Relaxed surfaces of GaFe2B2 (Cmmm)

Miller indices refer to the conventional cell with roughly a = 2.9 Å, b = 11.1 Å, c = 2.9 Å. A slab's termination, or an adsorbate's site, needn't be the most stable one. Unless it was free, the lattice is the bulk crystal's, which may come from another functional.

A (010) slab (8 B, 8 Fe and 4 Ga atoms, net moment 12.1 μB), relaxed in r2SCAN:
20
Lattice="4.0993 0 0 0.0405 4.0991 0 0 0 25.0181" pbc="T T F"
Ga 0 0 7.12
Fe 2.05 0 8.699
Fe 0.02 2.05 8.699
B 2.07 2.05 9.242
B 0 0 9.36
B 1.049 1.039 10.25
B 3.091 3.06 10.25
Fe 3.08 1.03 10.913
Fe 1.06 3.069 10.913
Ga 1.036 1.026 12.509
Ga 3.104 3.073 12.509
Fe 3.08 1.03 14.105
Fe 1.06 3.069 14.105
B 1.049 1.039 14.768
B 3.091 3.06 14.768
B 0 0 15.658
B 2.07 2.05 15.776
Fe 2.05 0 16.319
Fe 0.02 2.05 16.319
Ga 0 0 17.898

A (010) slab (4 B, 4 Fe and 2 Ga atoms, net moment 6.8 μB), relaxed in r2SCAN with the first 3 atoms held:
10
Lattice="2.8843 0 0 0 2.9129 0 0 0 23.4131" pbc="T T F"
B 0 1.456 10.258
Fe 1.442 0 10.904
Ga 0 1.456 12.509
Ga 0 0 6.968
Fe 1.442 1.456 8.667
B 0 0 9.316
Fe 1.442 0 14.085
B 0 1.456 14.763
B 0 0 15.765
Fe 1.442 1.456 16.252

A (041) slab (12 B, 12 Fe and 6 Ga atoms, net moment 21.7 μB), relaxed in r2SCAN:
30
Lattice="2.9129 0 0 1.4565 7.9285 0 0 0 24.7151" pbc="T T F"
B 2.913 1.504 7.068
Ga 1.456 5.822 7.247
B 1.456 2.197 7.305
Fe 2.913 3.693 7.308
Fe 1.456 0.08 7.531
B 1.456 7.343 9.005
Fe 2.913 1.559 9.188
Ga 1.456 3.699 9.407
Fe 2.913 5.863 9.565
B 1.456 0.087 9.705
B 1.456 5.271 11.023
Fe 1.456 7.406 11.177
Ga 1.456 1.618 11.368
Fe 2.913 3.777 11.555
B 2.913 5.924 11.701
B 1.456 3.171 13.014
Fe 1.456 5.319 13.16
Ga 2.913 7.478 13.347
Fe 2.913 1.689 13.538
B 2.913 3.824 13.692
B 1.456 1.08 15.01
Fe 1.456 3.232 15.15
Ga 2.913 5.396 15.308
Fe 1.456 7.536 15.527
B 2.913 1.752 15.71
Fe 1.456 1.087 17.184
Fe 1.456 5.402 17.407
B 2.913 6.898 17.41
Ga 2.913 3.273 17.468
B 1.456 7.591 17.647

A (061) slab (28 B, 28 Fe and 14 Ga atoms, net moment 48.8 μB), relaxed in r2SCAN:
70
Lattice="5.8259 0 0 1.4565 10.2204 0 0 0 24.8848" pbc="T T F"
Ga 5.788 0.125 7.034
B 2.893 3.641 7.527
B 4.362 4.306 7.452
B 5.834 3.644 7.56
Fe 1.456 2.11 7.704
Fe 4.374 2.199 7.771
B 1.457 4.221 8.12
Fe 2.947 5.725 8.092
Fe 5.782 5.728 8.096
Ga 1.444 7.838 8.298
Ga 4.371 7.786 8.438
B 2.909 1.199 8.926
B 5.827 1.242 9.017
Fe 2.922 9.895 9.127
Fe 5.81 9.897 9.133
Fe 2.889 3.256 9.64
Fe 5.854 3.26 9.664
B 1.469 1.71 9.836
B 4.353 1.745 9.784
Ga 1.461 5.327 10.145
Ga 4.369 5.269 10.191
B 1.456 8.931 10.419
B 4.369 8.927 10.436
Fe 2.916 7.377 10.704
Fe 5.823 7.375 10.702
Fe 2.918 0.774 11.054
Fe 5.821 0.778 11.076
B 2.911 9.435 11.241
B 5.827 9.432 11.236
Ga 1.468 2.89 11.734
Ga 4.358 2.895 11.72
B 1.456 6.529 12.052
B 4.37 6.525 12.052
Fe 2.907 4.983 12.318
Fe 5.83 4.984 12.326
Fe 1.452 8.584 12.559
Fe 4.375 8.585 12.567
B 2.912 7.043 12.832
B 5.826 7.038 12.832
Ga 1.468 0.452 13.164
Ga 4.358 0.458 13.15
B 1.455 4.135 13.648
B 4.372 4.133 13.644
Fe 2.908 2.573 13.831
Fe 5.831 2.569 13.809
Fe 1.459 6.193 14.183
Fe 4.367 6.191 14.181
B 2.914 4.641 14.449
B 5.827 4.636 14.466
Ga 5.822 8.24 14.74
Ga 2.914 8.298 14.694
B 4.357 1.637 15.049
B 1.473 1.602 15.101
Fe 2.937 0.091 15.245
Fe 5.798 0.087 15.221
Fe 1.472 3.67 15.751
Fe 4.361 3.672 15.758
B 5.825 2.105 15.868
B 2.917 2.148 15.959
Ga 2.912 5.781 16.447
Ga 5.839 5.73 16.587
Fe 1.5 7.839 16.789
Fe 4.335 7.843 16.793
B 5.826 9.347 16.764
Fe 1.452 1.148 17.114
Fe 4.37 1.237 17.181
B 1.448 9.923 17.325
B 2.921 9.262 17.433
B 4.389 9.927 17.358
Ga 5.864 3.222 17.85

A (111) slab (12 B, 12 Fe and 6 Ga atoms, net moment 20.7 μB), relaxed in r2SCAN:
30
Lattice="4.0993 0 0 -1.035 5.5348 0 0 0 25.0443" pbc="T T F"
B 1.004 3.026 7.107
Ga 1.077 5.224 7.236
Fe 3.139 3.671 7.283
B 2.091 1.874 7.706
Fe 0.077 1.209 7.764
B 3.09 2.545 9.037
Fe 1.072 3.192 9.232
Ga 3.113 4.795 9.549
Fe 2.087 0.844 9.799
B 0.03 1.465 9.92
B 1.07 2.186 11.104
Fe 3.122 2.817 11.229
Ga 1.072 4.4 11.514
Fe 0.06 0.45 11.813
B 2.11 1.072 11.929
B 3.146 1.807 13.116
Fe 1.097 2.429 13.232
Ga 3.148 4.014 13.53
Fe 2.134 0.061 13.815
B 0.087 0.692 13.94
B 1.126 1.413 15.124
Fe 3.169 2.034 15.245
Ga 1.107 3.618 15.495
Fe -0.951 5.222 15.813
B 2.165 0.333 16.007
B 3.165 1.005 17.338
Fe 1.08 1.67 17.28
Ga 3.144 3.189 17.809
Fe 1.081 4.742 17.762
B -0.883 5.387 17.938

A (101) slab (22 B, 22 Fe and 11 Ga atoms, net moment 38.8 μB), relaxed in r2SCAN:
55
Lattice="4.0993 0 0 0 10.8781 0 0 0 24.3878" pbc="T T F"
Ga 4.065 0 6.613
B 0.025 2.099 7.107
B 0.025 8.779 7.107
Fe 2.006 1.384 7.202
Fe 2.006 9.494 7.202
B 3.055 3.163 7.876
Ga 3.025 5.439 7.893
B 3.055 7.715 7.876
Fe 0.97 3.799 8.017
Fe 0.97 7.079 8.017
B 2.05 2.299 9.083
B 2.05 8.579 9.083
Fe 4.067 1.631 9.176
Fe 4.067 9.247 9.176
Ga 2.026 0 9.288
B 1.005 3.211 10.14
Fe 3.047 3.85 10.123
Ga 0.983 5.439 10.072
Fe 3.047 7.028 10.123
B 1.005 7.667 10.14
Ga 4.065 0 11.194
Fe 2.016 1.648 11.18
B 4.069 2.291 11.185
B 4.069 8.587 11.185
Fe 2.016 9.23 11.18
B 3.024 3.234 12.194
Fe 0.974 3.86 12.194
Ga 3.024 5.439 12.194
Fe 0.974 7.018 12.194
B 3.024 7.645 12.194
Ga 1.983 0 13.194
Fe 4.032 1.648 13.208
B 1.979 2.291 13.203
B 1.979 8.587 13.203
Fe 4.032 9.23 13.208
B 0.943 3.211 14.248
B 0.943 7.667 14.248
Fe 3.001 3.85 14.264
Ga 0.965 5.439 14.316
Fe 3.001 7.028 14.264
Ga 4.022 0 15.1
Fe 1.98 1.631 15.212
Fe 1.98 9.247 15.212
B 3.998 2.299 15.305
B 3.998 8.579 15.305
Fe 0.979 3.799 16.371
Fe 0.979 7.079 16.371
B 2.993 3.163 16.512
Ga 3.023 5.439 16.495
B 2.993 7.715 16.512
Fe 4.042 1.384 17.185
Fe 4.042 9.494 17.185
B 1.923 2.099 17.281
B 1.923 8.779 17.281
Ga 1.983 0 17.775
